Computed properties of Sr4SbPBr2 (P21/m)

This crystal was built from Sr2SbBr (R-3m; itself a constructed crystal) by making a 2 + 2 superlattice of Sb and Bi (10-10) planes ({211} on the underlying cubic axes), then replacing Bi by P.

The geometry is from HSE06 (VASP, 520 eV cutoff) under symmetry constraints. Values from r2SCAN (VASP) follow a separate relaxation.

Computing times, on virtual CPUs of a shared Intel Xeon server
Method | k-points | One run
HSE06 (VASP) | 3×2×1 | 4.7 min on 12 CPUs
r2SCAN (VASP) | 5×3×2 | 5.4 min on 6 CPUs
HSEsol (VASP) | 3×2×1 | 2.9 min on 16 CPUs
One run is the wall time to compute the 16-atom cell from scratch, at fixed geometry with those k-points, plus any analysis of its bands, orbitals and charges, which differs between methods. Semilocal runs correct the energies, forces and stresses of HSE06 (VASP) for a coarse k-mesh, and a single run's time leaves them out.

Spin-orbit coupling is left out of the properties listed below, though the crystal holds Sb. The formation energy's elemental references include the Br2 molecule and orthorhombic P. The HSE06 k-mesh is coarse, which can put its gap about 0.1 eV off.

Band gap (eV): HSE06 gives 1.59, r2SCAN gives 1.26
Formation energy (eV/atom): HSE06 gives −1.675, r2SCAN gives −1.802
Volume per atom (Å³): HSE06 gives 35.03, r2SCAN gives 34.81

In HSE06 the gap is direct; the valence edge is mainly Sb p. PBEsol in the program VASP disagrees on the band gap, giving 0.80 eV. vdW-DF3-opt2 typically makes a semiconductor's gap 1.2 eV too narrow. VdW-DF3-opt2 in the program Quantum ESPRESSO disagrees on the band gap, giving 0.84 eV.

At 0 K, the machine-learned potential PET-OMat-S finds no imaginary vibration in a supercell of 32 atoms.

The crystal is monoclinic (P21/m). Its primitive cell in extended XYZ format, in Å:
16
Lattice="-4.6119 0 0 0 -7.4247 -5.3577 0 -7.5689 10.9047" pbc="T T T"
Br 0 -11.276 0.421
Br 0 -11.272 8.131
Br -2.306 -3.682 1.061
Br -2.306 -11.254 4.255
Sr 0 -5.829 -0.007
Sr 0 -6.013 8.25
Sr -2.306 -5.891 -4.187
Sr -2.306 -5.847 4.485
Sr 0 -9.066 5.669
Sr 0 -1.686 2.354
Sr -2.306 -9.129 1.488
Sr -2.306 -9.088 9.494
P 0 -7.572 10.802
P -2.306 -7.53 6.942
Sb 0 -7.366 2.87
Sb -2.306 -7.592 -1.388